Relaxed point defects in Cu3PSe3S (Cm)

Each is one defect in a periodic cell, named by the atoms that it adds and removes. Nearby atoms may have rearranged, and its site needn't be the most stable one. Unless it was free, the lattice is the bulk crystal's, which may come from another functional.

One S vacancy (Cu18P6S5Se18, charge -2), loosely relaxed in r2SCAN:
47
Lattice="3.7582 -7.6942 -5.3348 3.8733 -7.6942 5.3272 -7.6315 -7.6942 0.0075" pbc="T T T"
Se 0.325 -13.499 -4.077
Se 3.81 -9.732 -4.102
Se 0.057 -9.537 -3.979
Se -3.496 -14.3 -3.225
Cu -1.782 -17.647 -3.04
Cu -1.618 -13.079 -3.026
Cu -1.965 -9.5 -2.644
Cu 1.971 -9.703 -2.546
Cu 2.105 -13.264 -2.443
Cu 2.066 -5.805 -2.404
Se -1.787 -19.073 -1.255
Se 2.245 -15.344 -1.293
Se -1.767 -11.528 -1.33
S -1.971 -7.672 -1.291
S 1.82 -3.89 -1.28
S 1.886 -11.489 -1.161
Se 1.886 -7.823 -1.1
P -3.67 -15.428 -0.054
P -3.693 -7.64 -0.078
Cu 0.099 -22.902 -0.024
Cu -3.891 -11.59 -0.038
P 0.13 -11.506 0.02
P 0.081 -3.916 -0.011
P 0.133 -19.35 0.088
P 4.073 -15.351 0.078
Cu 3.813 -11.498 0.06
Cu -0.178 -7.768 0.065
Cu 0.695 -15.34 0.441
Se -3.593 -9.504 1.229
Se -0.013 -17.365 1.3
Se -3.843 -13.559 1.348
Se -0.035 -13.356 1.347
Se 0.128 -5.739 1.34
Se 4.033 -13.524 1.404
Se 0.076 -9.725 1.43
Se 3.796 -9.506 1.423
Cu 1.974 -13.574 2.639
Cu -1.918 -17.443 2.765
Cu -1.995 -13.305 2.785
Cu -1.85 -9.646 2.83
Cu 1.966 -9.423 2.882
Cu 1.966 -5.743 2.891
Se -1.725 -15.37 3.933
Se 2.098 -11.558 3.971
S -1.958 -11.466 4.075
S 2.012 -7.606 4.171
Cu -0.022 -11.511 5.257

One S vacancy (Cu18P6S5Se18, charge -1, atomic moments summing to 0.8 μB), loosely relaxed in r2SCAN:
47
Lattice="3.7582 -7.6942 -5.3348 3.8733 -7.6942 5.3272 -7.6315 -7.6942 0.0075" pbc="T T T"
Se 0.226 -13.452 -4.07
Se 3.781 -9.779 -4.128
Se 0.06 -9.522 -3.981
Se -3.48 -14.42 -3.202
Cu -1.825 -17.55 -3.002
Cu -1.686 -13.088 -2.915
Cu -1.958 -9.459 -2.647
Cu 2.036 -13.32 -2.512
Cu 1.974 -9.732 -2.529
Cu 2.096 -5.844 -2.423
Se -1.777 -19.043 -1.272
Se 2.245 -15.366 -1.305
Se -1.772 -11.465 -1.294
S -1.98 -7.648 -1.27
S 1.831 -3.913 -1.267
S 1.903 -11.541 -1.185
Se 1.964 -7.833 -1.114
P -3.705 -7.622 -0.058
Cu 0.086 -22.917 -0.031
P -3.6 -15.427 -0.002
Cu -3.893 -11.573 -0.002
P 0.148 -11.513 -0.007
Cu -0.121 -7.734 0.011
P 0.075 -3.947 -0.018
P 0.115 -19.328 0.08
P 4.073 -15.346 0.071
Cu 3.825 -11.483 0.058
Cu 0.667 -15.328 0.414
Se 0.002 -17.351 1.298
Se -0.03 -13.341 1.347
Se -3.623 -9.472 1.266
Se 0.126 -5.759 1.339
Se -3.835 -13.561 1.37
Se 4.039 -13.514 1.396
Se 0.124 -9.697 1.367
Se 3.791 -9.505 1.445
Cu 1.983 -13.574 2.627
Cu -1.904 -17.469 2.764
Cu -1.986 -13.318 2.811
Cu -1.801 -9.659 2.76
Cu 1.948 -9.446 2.899
Cu 1.969 -5.728 2.895
Se -1.723 -15.389 3.95
Se 2.086 -11.588 3.982
S -1.972 -11.444 4.058
S 2.008 -7.605 4.16
Cu -0.036 -11.481 5.238

One Se vacancy (Cu18P6S6Se17, charge -2), loosely relaxed in r2SCAN:
47
Lattice="3.7582 -7.6942 -5.3348 3.8733 -7.6942 5.3272 -7.6315 -7.6942 0.0075" pbc="T T T"
Cu 3.677 -7.733 -5.237
Se -0.003 -13.493 -3.961
Se -0.063 -9.499 -3.967
Se 3.912 -9.741 -3.91
Se -3.987 -13.913 -3.445
Cu 1.846 -10.203 -2.91
Cu 2.004 -13.247 -2.652
Cu 1.719 -5.43 -2.617
Cu -1.793 -17.232 -2.466
Cu -1.889 -13.679 -2.459
Cu -1.969 -9.511 -2.472
Se -1.729 -11.588 -1.357
Se 2.124 -15.318 -1.344
Se -1.604 -19.272 -1.239
S 1.948 -11.521 -1.184
S -2.13 -7.638 -1.247
S 1.873 -3.83 -1.16
S -1.791 -15.46 -1.091
P -3.712 -15.423 -0.139
P 0.399 -19.391 0.042
Cu 0.164 -15.483 0.024
P 3.976 -15.362 -0.006
Cu -3.758 -11.573 0.019
P 0.144 -11.529 -0.024
Cu 3.956 -11.486 0.01
P -3.823 -7.641 0.043
P 0.159 -3.856 0.056
Cu -0.527 -7.688 0.242
Se 0.339 -9.588 1.215
Se -3.637 -13.601 1.323
Se 3.812 -13.52 1.339
Se 0.113 -13.355 1.28
Se -3.704 -9.519 1.336
Se 0.216 -5.753 1.314
Se 0.11 -17.455 1.368
Se 4.009 -9.508 1.36
Cu -1.641 -9.51 2.518
Cu 1.921 -13.497 2.809
Cu -1.769 -13.243 2.77
Cu 2.14 -9.462 2.799
Cu 2.126 -5.855 2.796
Cu -1.781 -17.371 2.866
S -1.741 -11.297 3.875
Se -1.806 -15.292 4.067
Se 2.143 -11.507 4.058
S 1.948 -7.67 4.122
Cu 0.043 -11.488 5.259

One Cu vacancy (Cu17P6S6Se18, charge -1), relaxed in r2SCAN:
47
Lattice="3.7582 -7.6942 -5.3348 3.8733 -7.6942 5.3272 -7.6315 -7.6942 0.0075" pbc="T T T"
Se -3.764 -13.404 -4.084
Se 3.88 -9.696 -4.084
Se 0.067 -13.572 -3.97
Se 0.03 -9.536 -3.986
Cu -1.915 -17.197 -2.574
Cu -1.916 -13.567 -2.58
Cu 1.992 -9.738 -2.614
Cu 2.003 -5.647 -2.599
Cu 1.953 -13.335 -2.541
Cu -1.865 -9.503 -2.529
Se -1.717 -19.209 -1.288
Se 2.037 -15.388 -1.287
Se -1.72 -11.562 -1.295
Se 2.105 -7.711 -1.325
S -1.976 -15.379 -1.219
S 1.879 -11.516 -1.213
S -1.886 -7.693 -1.189
S 1.877 -3.873 -1.21
P -3.679 -15.398 0.039
Cu -0.032 -15.374 -0.02
P 3.941 -15.392 -0.007
Cu -3.797 -11.575 0.007
P 0.156 -11.55 0.03
Cu 3.837 -11.531 -0.006
P -3.647 -7.705 0.001
Cu 0.063 -7.717 -0.001
Cu -3.801 -3.868 -0.009
P 0.144 -19.225 0.07
P 0.163 -3.861 0.063
Se 3.922 -13.561 1.348
Se 0.099 -17.363 1.375
Se -3.692 -13.577 1.396
Se 0.101 -13.385 1.367
Se 0.134 -9.728 1.374
Se -3.707 -9.541 1.352
Se 3.93 -9.528 1.384
Se 0.12 -5.718 1.369
Cu 2.015 -13.579 2.792
Cu -1.792 -13.362 2.841
Cu -1.814 -9.713 2.784
Cu 2.012 -9.494 2.839
Cu 2 -5.875 2.835
Cu -1.798 -17.385 2.855
Se -1.637 -15.379 4.136
Se 2.165 -11.569 4.051
S -1.898 -11.511 4.14
S 1.877 -7.683 4.175

One P vacancy (Cu18P5S6Se18, charge -5), loosely relaxed in r2SCAN:
47
Lattice="3.7582 -7.6942 -5.3348 3.8733 -7.6942 5.3272 -7.6315 -7.6942 0.0075" pbc="T T T"
Se 0.135 -9.683 -4.111
Se 0.055 -13.634 -3.977
Se 3.891 -9.689 -3.976
Se -3.744 -13.404 -3.915
Cu -1.771 -17.217 -2.568
Cu -1.687 -9.497 -2.603
Cu -1.743 -13.553 -2.499
Cu 1.807 -13.293 -2.517
Cu 1.961 -9.691 -2.548
Cu 1.968 -5.642 -2.511
Se 2.045 -15.404 -1.352
Se -1.732 -19.263 -1.286
S -1.841 -7.726 -1.32
S -1.907 -15.409 -1.202
Se -1.757 -11.521 -1.248
S 1.876 -11.492 -1.174
Se 2.035 -7.703 -1.25
S 1.852 -3.82 -1.194
Cu -0.059 -7.715 -0.069
P -3.626 -15.397 0.034
Cu 0.052 -15.391 0.035
P 3.939 -15.39 0.034
Cu 3.841 -11.502 -0.033
Cu -3.796 -4.061 0.03
P 0.113 -3.856 0.038
P 0.15 -19.244 0.068
P 0.12 -11.544 0.051
Cu -3.851 -11.38 0.084
Se -3.7 -13.482 1.276
Se 3.98 -13.477 1.323
Se -3.727 -9.415 1.314
Se 0.057 -13.406 1.442
Se 0.089 -9.727 1.421
Se 3.955 -9.546 1.36
Se 0.045 -5.702 1.378
Se 0.159 -17.407 1.454
Cu 2.035 -13.648 2.721
Cu 2.013 -5.872 2.718
Cu -1.976 -9.785 2.762
Cu 2.02 -9.483 2.796
Cu -1.804 -17.297 2.905
Cu -1.923 -13.455 2.874
Se 2.154 -11.583 3.983
S 1.932 -7.653 4.116
Se -1.62 -15.36 4.159
S -1.908 -11.561 4.153
Cu -3.718 -15.367 5.194

One P vacancy (Cu18P5S6Se18, charge -3, atomic moments summing to 1.6 μB), loosely relaxed in r2SCAN:
47
Lattice="3.7582 -7.6942 -5.3348 3.8733 -7.6942 5.3272 -7.6315 -7.6942 0.0075" pbc="T T T"
Se 0.084 -9.608 -4.053
Se 0.026 -13.663 -3.998
Se -3.748 -13.391 -3.959
Se 3.895 -9.695 -3.986
Cu -1.772 -17.224 -2.569
Cu 1.764 -13.284 -2.555
Cu 1.967 -9.695 -2.568
Cu -1.745 -9.48 -2.552
Cu -1.767 -13.531 -2.526
Cu 1.979 -5.655 -2.528
Se 2.052 -15.388 -1.354
Se -1.736 -19.252 -1.301
Se -1.756 -11.524 -1.266
S -1.837 -7.698 -1.29
Se 2.04 -7.703 -1.272
S -1.934 -15.391 -1.219
S 1.865 -11.503 -1.187
S 1.87 -3.829 -1.201
Cu -0.034 -7.718 -0.058
P -3.657 -15.397 0.025
Cu 0.035 -15.384 0.016
P 3.935 -15.387 0.002
Cu 3.843 -11.506 -0.038
P 0.144 -3.866 0.041
P 0.155 -19.225 0.062
P 0.137 -11.541 0.06
Cu -3.819 -11.426 0.09
Cu -3.784 -4.011 0.065
Se -3.702 -13.532 1.318
Se 3.973 -13.504 1.326
Se -3.703 -9.435 1.33
Se 0.127 -17.393 1.436
Se 0.066 -13.38 1.422
Se 0.112 -9.722 1.412
Se 3.943 -9.534 1.351
Se 0.053 -5.695 1.38
Cu 2.055 -13.632 2.738
Cu 1.991 -5.874 2.745
Cu -1.951 -9.78 2.778
Cu 2.032 -9.519 2.815
Cu -1.818 -17.303 2.901
Cu -1.901 -13.469 2.9
Se 2.158 -11.585 4.031
S -1.884 -11.562 4.148
S 1.93 -7.673 4.121
Se -1.594 -15.388 4.168
Cu -3.701 -15.394 5.164

One P vacancy (Cu18P5S6Se18, charge -4, atomic moments summing to 0.8 μB), loosely relaxed in r2SCAN:
47
Lattice="3.7582 -7.6942 -5.3348 3.8733 -7.6942 5.3272 -7.6315 -7.6942 0.0075" pbc="T T T"
Se 0.132 -9.674 -4.101
Se 0.049 -13.685 -3.987
Se 3.892 -9.689 -3.984
Se -3.746 -13.386 -3.938
Cu -1.785 -17.222 -2.551
Cu -1.69 -9.478 -2.593
Cu -1.747 -13.539 -2.517
Cu 1.78 -13.295 -2.527
Cu 1.967 -9.694 -2.55
Cu 1.97 -5.638 -2.522
Se 2.052 -15.393 -1.352
Se -1.747 -19.262 -1.304
Se -1.746 -11.517 -1.253
S -1.821 -7.713 -1.32
Se 2.05 -7.695 -1.265
S -1.919 -15.393 -1.21
S 1.864 -11.501 -1.173
S 1.862 -3.815 -1.202
Cu -0.038 -7.734 -0.061
P -3.641 -15.386 0.029
Cu 0.047 -15.398 0.025
P 3.935 -15.399 0.028
Cu 3.843 -11.497 -0.035
P 0.138 -3.862 0.04
P 0.15 -19.232 0.071
P 0.123 -11.539 0.06
Cu -3.824 -11.392 0.078
Cu -3.818 -4.071 0.067
Se -3.718 -13.494 1.299
Se 3.985 -13.475 1.326
Se -3.736 -9.43 1.335
Se 0.064 -13.384 1.423
Se 0.107 -9.714 1.422
Se 3.947 -9.534 1.356
Se 0.042 -5.696 1.369
Se 0.152 -17.401 1.452
Cu 2.059 -13.636 2.716
Cu 1.985 -5.88 2.732
Cu -1.967 -9.78 2.763
Cu 2.03 -9.52 2.821
Cu -1.807 -17.294 2.896
Cu -1.923 -13.447 2.876
Se 2.154 -11.601 4.031
Se -1.621 -15.363 4.148
S -1.901 -11.557 4.148
S 1.924 -7.669 4.122
Cu -3.713 -15.373 5.179

One P vacancy (Cu18P5S6Se18, charge -2, atomic moments summing to 0.8 μB), loosely relaxed in r2SCAN:
47
Lattice="3.7582 -7.6942 -5.3348 3.8733 -7.6942 5.3272 -7.6315 -7.6942 0.0075" pbc="T T T"
Se 0.026 -13.67 -3.999
Se -3.743 -13.396 -3.971
Se 3.889 -9.687 -3.989
Se 0.092 -9.601 -4.044
Cu -1.801 -17.235 -2.555
Cu 1.759 -13.289 -2.555
Cu 1.975 -9.698 -2.553
Cu -1.769 -13.532 -2.53
Cu -1.738 -9.462 -2.547
Cu 1.99 -5.661 -2.535
Se 2.058 -15.391 -1.354
Se -1.75 -19.258 -1.317
Se -1.75 -11.518 -1.274
S -1.837 -7.691 -1.282
Se 2.037 -7.699 -1.272
S -1.943 -15.393 -1.218
S 1.861 -11.511 -1.179
S 1.879 -3.833 -1.205
Cu -0.034 -7.724 -0.055
P -3.667 -15.389 0.029
Cu 0.032 -15.391 0.004
P 3.937 -15.389 -0.001
Cu 3.85 -11.506 -0.036
P 0.154 -3.869 0.038
P 0.147 -19.22 0.069
P 0.133 -11.538 0.069
Cu -3.794 -11.429 0.088
Cu -3.793 -4.005 0.068
Se -3.705 -13.53 1.334
Se 3.982 -13.501 1.334
Se -3.736 -9.436 1.342
Se 0.132 -17.39 1.437
Se 0.083 -13.384 1.418
Se 0.11 -9.712 1.413
Se 3.939 -9.531 1.35
Se 0.052 -5.692 1.378
Cu 2.079 -13.624 2.743
Cu 1.982 -5.881 2.747
Cu -1.961 -9.778 2.758
Cu 2.031 -9.53 2.815
Cu -1.818 -17.31 2.897
Cu -1.887 -13.443 2.9
Se 2.152 -11.59 4.041
Se -1.602 -15.388 4.145
S -1.881 -11.552 4.145
S 1.929 -7.68 4.12
Cu -3.692 -15.413 5.158

One interstitial S atom (Cu18P6S7Se18, charge -2), loosely relaxed in r2SCAN:
49
Lattice="3.7582 -7.6942 -5.3348 3.8733 -7.6942 5.3272 -7.6315 -7.6942 0.0075" pbc="T T T"
Cu -0.453 -11.373 -4.965
Se 3.701 -9.728 -4.084
Se -3.76 -13.392 -4.039
Se 0.087 -13.439 -3.93
Se -0.236 -9.487 -3.476
Cu -2.093 -17.058 -2.637
Cu -1.858 -13.576 -2.603
Cu 2.008 -5.603 -2.602
Cu 1.857 -9.753 -2.475
Cu 1.974 -13.36 -2.435
Cu -2.222 -9.656 -2.206
Se -1.867 -19.087 -1.304
Se 2.125 -15.418 -1.283
Se 2.154 -7.677 -1.317
S -1.948 -15.333 -1.196
Se -1.734 -11.696 -1.152
S -5.474 -11.508 -1.192
S 1.951 -11.552 -1.108
S -2.029 -7.738 -1.09
P 0.303 -3.888 -0.175
P 4.135 -15.851 -0.104
Cu 0.043 -15.342 -0.052
Cu 0.07 -7.604 -0.055
P -0.002 -19.218 0.002
P -3.65 -15.349 0.059
Cu 3.859 -11.745 0.136
P 0.196 -11.535 0.06
Cu -3.703 -11.399 0.14
P -3.726 -7.615 0.114
Se 0.034 -9.65 1.243
Se 0.103 -17.348 1.31
Se 4.021 -13.822 1.318
Se 3.968 -9.517 1.349
Se 0.062 -5.622 1.283
Se -3.657 -13.503 1.394
Se 0.117 -13.399 1.4
Se -3.781 -9.425 1.47
Cu 1.977 -9.293 2.619
Cu 2.055 -13.874 2.668
Cu 1.957 -5.595 2.651
Cu -1.728 -17.366 2.812
Cu -1.785 -13.317 2.844
Cu -1.824 -9.731 2.8
Se 2.909 -11.786 3.401
S 2.02 -7.39 3.911
Se -1.693 -15.357 4.09
S -2.028 -11.521 4.18
S 0.967 -10.032 4.51
Cu 3.798 -7.72 5.21

One interstitial S atom (Cu18P6S7Se18, charge -1, atomic moments summing to 0.8 μB), relaxed in r2SCAN:
49
Lattice="3.7582 -7.6942 -5.3348 3.8733 -7.6942 5.3272 -7.6315 -7.6942 0.0075" pbc="T T T"
Cu -0.49 -11.383 -4.94
Se 3.714 -9.692 -4.083
Se -3.773 -13.37 -4.013
Se 0.094 -13.462 -3.942
Se -0.245 -9.487 -3.462
Cu -2.061 -17.092 -2.652
Cu -1.86 -13.581 -2.608
Cu 1.984 -5.596 -2.58
Cu 2.014 -13.329 -2.5
Cu 1.869 -9.753 -2.477
Cu -2.233 -9.65 -2.217
Se -1.851 -19.111 -1.3
Se 2.133 -15.397 -1.297
Se 2.155 -7.674 -1.326
S -1.945 -15.352 -1.22
Se -1.716 -11.687 -1.172
S -5.508 -11.498 -1.19
S 1.934 -11.557 -1.117
S -2.017 -7.736 -1.099
P 0.291 -3.843 -0.154
P 4.1 -15.812 -0.073
Cu 0.038 -15.339 -0.055
P 0.007 -19.211 0.013
P -3.647 -15.332 0.033
Cu 0.066 -7.67 -0.046
Cu 3.849 -11.715 0.13
P 0.196 -11.548 0.065
Cu -3.705 -11.435 0.105
P -3.727 -7.628 0.098
Se 0.085 -5.63 1.243
Se 0.072 -17.349 1.314
Se 4.023 -13.803 1.304
Se 0.091 -9.689 1.308
Se 3.957 -9.499 1.321
Se -3.645 -13.505 1.382
Se 0.118 -13.391 1.398
Se -3.77 -9.445 1.435
Cu 1.98 -5.626 2.637
Cu 2.062 -13.888 2.655
Cu -1.772 -17.368 2.796
Cu -1.784 -13.314 2.843
Cu -1.832 -9.706 2.785
Cu 2.053 -9.372 2.764
Se 2.843 -11.773 3.415
S 2.017 -7.405 3.926
Se -1.687 -15.354 4.075
S -2.044 -11.507 4.152
S 0.953 -10.015 4.593
Cu 3.818 -7.675 5.224

One interstitial S atom (Cu18P6S7Se18, charge -3, atomic moments summing to 0.8 μB), loosely relaxed in r2SCAN:
49
Lattice="3.7582 -7.6942 -5.3348 3.8733 -7.6942 5.3272 -7.6315 -7.6942 0.0075" pbc="T T T"
Cu -0.441 -11.534 -5.049
Se -3.812 -13.377 -3.97
Se 0.118 -13.503 -3.893
Se 3.838 -9.614 -3.885
Se -0.18 -9.734 -3.489
Cu -1.88 -13.485 -2.607
Cu 1.868 -5.549 -2.58
Cu -1.974 -17.12 -2.402
Cu 2.059 -13.373 -2.428
Cu 1.936 -9.738 -2.406
Cu -2.141 -9.512 -2.248
Se 2.208 -15.487 -1.259
Se 2.088 -7.599 -1.303
Se -1.92 -19.156 -1.157
S -1.898 -15.229 -1.2
Se -1.794 -11.592 -1.18
S -5.628 -11.453 -1.155
S 1.895 -11.572 -1.089
S -1.997 -7.617 -1.123
P 4.248 -16.069 -0.076
Cu 0.113 -15.401 -0.062
P 0.08 -3.724 -0.125
P -3.644 -15.161 0.007
Cu 0.03 -7.533 0.007
P 0.014 -19.211 0.085
P 0.125 -11.533 0.07
Cu -3.803 -11.358 0.075
P -3.714 -7.631 0.109
Cu 3.721 -11.788 0.275
Se 4.033 -14.017 1.21
Se 3.966 -9.352 1.192
Se 0.027 -9.638 1.271
Se 0.074 -17.336 1.377
Se -3.684 -13.365 1.38
Se 0.021 -13.41 1.354
Se 0.122 -5.565 1.355
Se -3.789 -9.443 1.454
Cu 1.997 -13.84 2.545
Se 3.029 -11.741 2.637
Cu 2.052 -9.483 2.636
Cu -1.845 -17.349 2.784
Cu -1.849 -9.719 2.792
Cu 2.003 -5.635 2.767
Cu -1.824 -13.321 2.867
S 2.133 -7.552 3.828
Se -1.694 -15.352 4.1
S -2.059 -11.51 4.171
S 1.15 -10.261 4.532
Cu 3.824 -7.711 5.295

One interstitial Se atom (Cu18P6S6Se19, charge -2, atomic moments summing to 1.5 μB), loosely relaxed in r2SCAN:
49
Lattice="3.7582 -7.6942 -5.3348 3.8733 -7.6942 5.3272 -7.6315 -7.6942 0.0075" pbc="T T T"
Cu -0.59 -11.575 -4.922
Se -3.831 -13.361 -3.983
Se 0.126 -13.536 -3.856
Se 3.838 -9.617 -3.925
Se -0.191 -9.683 -3.486
Cu -1.899 -13.461 -2.625
Cu 1.918 -5.538 -2.523
Cu -1.975 -17.112 -2.438
Cu 2.098 -13.327 -2.437
Cu 1.944 -9.753 -2.431
Cu -2.165 -9.498 -2.259
Se 2.201 -15.459 -1.265
Se 2.116 -7.622 -1.301
Se -1.919 -19.165 -1.196
S -1.914 -15.221 -1.234
Se -1.777 -11.582 -1.184
S -5.588 -11.434 -1.155
S 1.928 -11.558 -1.062
S -2.007 -7.624 -1.107
P 0.128 -3.717 -0.157
P 4.196 -16.013 -0.085
Cu 0.083 -15.366 -0.072
P -3.63 -15.193 -0.006
Cu 0.038 -7.58 -0.008
P -0.025 -19.199 0.064
P 0.137 -11.529 0.062
Cu -3.774 -11.384 0.101
P -3.726 -7.639 0.121
Cu 3.777 -11.816 0.323
Se 3.994 -9.37 1.206
Se 4.064 -14.028 1.286
Se 0.035 -9.645 1.283
Se 0.11 -5.567 1.291
Se 0.062 -17.326 1.354
Se -3.669 -13.404 1.376
Se 0.035 -13.398 1.358
Se -3.785 -9.457 1.458
Cu 2.009 -13.871 2.54
Cu 2.071 -9.408 2.581
Se 2.983 -11.734 2.713
Cu 1.995 -5.661 2.704
Cu -1.825 -17.33 2.799
Cu -1.85 -9.711 2.796
Cu -1.817 -13.301 2.863
S 2.081 -7.54 3.849
Se -1.7 -15.333 4.1
S -2.089 -11.499 4.173
Se 1.172 -10.414 4.534
Cu 3.812 -7.696 5.274

One interstitial Se atom (Cu18P6S6Se19, charge -1, atomic moments summing to 0.7 μB), loosely relaxed in r2SCAN:
49
Lattice="3.7582 -7.6942 -5.3348 3.8733 -7.6942 5.3272 -7.6315 -7.6942 0.0075" pbc="T T T"
Cu -0.683 -11.547 -4.85
Se -3.814 -13.365 -4.011
Se 3.752 -9.68 -4.008
Se 0.138 -13.535 -3.901
Se -0.265 -9.574 -3.493
Cu -1.87 -13.534 -2.657
Cu -2 -17.068 -2.61
Cu 1.941 -5.573 -2.572
Cu 1.84 -9.723 -2.45
Cu 2.064 -13.32 -2.445
Cu -2.258 -9.621 -2.246
Se -1.866 -19.118 -1.327
Se 2.144 -15.404 -1.282
Se 2.13 -7.652 -1.326
S -1.912 -15.293 -1.247
Se -1.723 -11.663 -1.193
S -5.496 -11.485 -1.198
S 1.906 -11.53 -1.109
S -1.998 -7.714 -1.135
P 4.141 -15.759 -0.08
P 0.335 -3.802 -0.116
P -0.031 -19.207 0.007
P -3.626 -15.315 -0.009
Cu 0.047 -15.307 -0.044
Cu 0.054 -7.663 -0.039
Cu 3.835 -11.654 0.091
Cu -3.69 -11.459 0.091
P 0.165 -11.531 0.077
P -3.711 -7.664 0.093
Se 0.049 -17.338 1.297
Se 4.021 -13.744 1.267
Se 0.071 -9.665 1.338
Se 3.97 -9.481 1.277
Se 0.09 -5.614 1.252
Se -3.639 -13.507 1.352
Se 0.101 -13.371 1.418
Se -3.752 -9.493 1.418
Cu 2.071 -13.833 2.633
Cu 2.006 -5.634 2.627
Cu 2.048 -9.369 2.675
Cu -1.78 -17.36 2.788
Cu -1.842 -9.705 2.822
Cu -1.806 -13.329 2.855
Se 2.839 -11.679 3.376
S 2.075 -7.45 3.854
Se -1.69 -15.365 4.092
S -2.086 -11.517 4.15
Se 1.092 -10.338 4.729
Cu 3.813 -7.699 5.256

One interstitial Cu atom (Cu19P6S6Se18, charge +1), relaxed in r2SCAN:
49
Lattice="3.7582 -7.6942 -5.3348 3.8733 -7.6942 5.3272 -7.6315 -7.6942 0.0075" pbc="T T T"
Se -3.776 -13.376 -3.965
Se 3.872 -9.718 -3.954
Se 0.136 -13.53 -3.925
Se -0.011 -9.568 -3.945
Cu -1.842 -13.547 -2.593
Cu 1.912 -9.728 -2.574
Cu 1.941 -5.613 -2.557
Cu -1.858 -17.204 -2.54
Cu 2.03 -13.351 -2.474
Cu -1.925 -9.507 -2.475
Se 2.067 -7.69 -1.359
Se -1.715 -19.243 -1.289
S -1.936 -15.363 -1.265
Se 2.09 -15.406 -1.257
Se -1.716 -11.562 -1.284
S 1.854 -11.515 -1.202
S -1.911 -7.687 -1.155
S 1.855 -3.814 -1.218
P -3.675 -15.39 -0.097
Cu 3.823 -11.73 -0.104
Cu -3.808 -11.362 -0.093
P 0.149 -19.237 0.048
Cu -0.017 -15.393 -0.011
Cu -7.593 -7.705 -0.005
Cu 0.061 -7.704 0.006
Cu -3.796 -3.862 -0.007
P 0.147 -3.845 0.044
P 3.905 -15.416 0.104
P 0.143 -11.546 0.058
P -3.571 -7.681 0.133
Se -3.714 -13.496 1.245
Se 3.911 -9.598 1.227
Se 0.099 -17.394 1.367
Se 3.887 -13.584 1.412
Se 0.093 -13.392 1.368
Se 0.13 -9.708 1.381
Se -3.656 -9.52 1.432
Se 0.132 -5.69 1.358
Cu -1.875 -17.367 2.781
Cu -3.721 -15.396 2.794
Cu 1.951 -13.565 2.847
Cu -1.873 -13.389 2.78
Cu 2.039 -9.496 2.801
Cu 2.042 -5.88 2.798
Cu -1.748 -9.751 2.862
Se -1.598 -15.389 4.091
S -1.892 -11.576 4.148
Se 2.155 -11.538 4.05
S 1.916 -7.687 4.161

One interstitial P atom (Cu18P7S6Se18, charge +3), relaxed in r2SCAN:
49
Lattice="3.7582 -7.6942 -5.3348 3.8733 -7.6942 5.3272 -7.6315 -7.6942 0.0075" pbc="T T T"
Se -3.752 -13.375 -4.015
Se 0.004 -9.525 -3.985
Se 0.095 -13.529 -3.939
Se 3.84 -9.632 -3.842
Cu -1.848 -13.524 -2.561
Cu 1.944 -5.647 -2.612
Cu -1.84 -17.146 -2.545
Cu 2.016 -13.292 -2.543
Cu 1.87 -9.653 -2.524
Cu -1.854 -9.475 -2.493
Se -1.712 -19.224 -1.338
Se 2.013 -15.352 -1.341
Se -1.695 -11.534 -1.268
Se 2.101 -7.643 -1.305
S -1.924 -15.334 -1.225
S -5.588 -11.644 -1.178
S 1.84 -11.487 -1.23
S -1.854 -7.698 -1.145
Cu 3.829 -11.65 -0.155
P 0.163 -3.668 -0.08
P 0.141 -19.222 0.014
Cu 3.752 -19.236 0.019
Cu -0.002 -15.386 -0.03
P 3.824 -15.375 0.021
P -3.651 -15.317 -0.037
P 0.163 -11.535 0.045
Cu -3.697 -11.603 0.062
P -3.55 -7.667 0.097
Cu 0.096 -7.62 0.057
Se 3.922 -9.619 1.149
Se 3.902 -13.544 1.333
Se 0.123 -13.381 1.347
Se 0.085 -5.562 1.29
Se 0.138 -17.386 1.374
Se -3.696 -13.59 1.43
Se 0.122 -9.668 1.365
Se -3.694 -9.53 1.359
Cu 1.937 -5.824 2.718
Cu -1.776 -17.493 2.759
Cu 2.015 -13.646 2.78
Cu -1.773 -13.279 2.764
Cu -1.801 -9.698 2.777
Cu 2.008 -9.611 2.794
P 3.963 -9.418 3.88
Se -1.526 -15.32 4.033
Se 2.007 -11.68 4.049
S -1.914 -11.497 4.107
S 1.749 -7.607 4.094
Cu -3.758 -15.36 5.287

One interstitial P atom (Cu18P7S6Se18, charge +1), loosely relaxed in r2SCAN:
49
Lattice="3.7582 -7.6942 -5.3348 3.8733 -7.6942 5.3272 -7.6315 -7.6942 0.0075" pbc="T T T"
Se 0.064 -13.51 -4.097
Se 0.101 -9.554 -4.038
Se -3.725 -13.36 -3.936
Se 3.914 -9.74 -3.946
Cu -1.778 -17.207 -2.585
Cu -1.798 -13.626 -2.582
Cu 1.942 -13.508 -2.562
Cu 1.957 -9.795 -2.55
Cu -1.748 -9.517 -2.502
Cu 1.96 -5.66 -2.529
P 3.205 -15.392 -1.875
Se -1.682 -19.226 -1.296
Se 1.099 -15.416 -1.307
Se -1.663 -11.602 -1.332
Se 2.006 -7.737 -1.338
S 1.864 -3.818 -1.252
S -2.103 -15.411 -1.232
S 1.889 -11.618 -1.234
S -1.867 -7.691 -1.218
Cu -3.78 -11.603 -0.113
Cu 3.866 -11.577 -0.073
P 0.158 -19.234 0.045
P -3.793 -15.415 0.004
P 4.35 -15.413 0.009
P 0.169 -11.621 0
P -3.597 -7.703 -0.019
Cu 0.017 -7.728 0.034
P 0.178 -3.823 0.001
Cu -7.314 -7.698 0.127
Cu -0.571 -15.46 0.416
Se -3.687 -9.595 1.229
Se -3.714 -13.56 1.307
Se 3.988 -13.593 1.291
Se 3.913 -9.565 1.303
Se 0.103 -13.374 1.429
Se 0.177 -9.764 1.361
Se 0.151 -5.69 1.369
Se 0.163 -17.465 1.471
Cu 2.077 -13.599 2.749
Cu -1.834 -17.378 2.753
Cu -1.861 -13.289 2.786
Cu -1.779 -9.592 2.764
Cu 2.087 -9.451 2.829
Cu 2.082 -5.896 2.831
Se -1.563 -15.364 4.001
Se 2.207 -11.558 3.973
S -1.906 -11.479 4.106
S 2.355 -7.682 4.184
Cu 0.108 -11.509 5.2
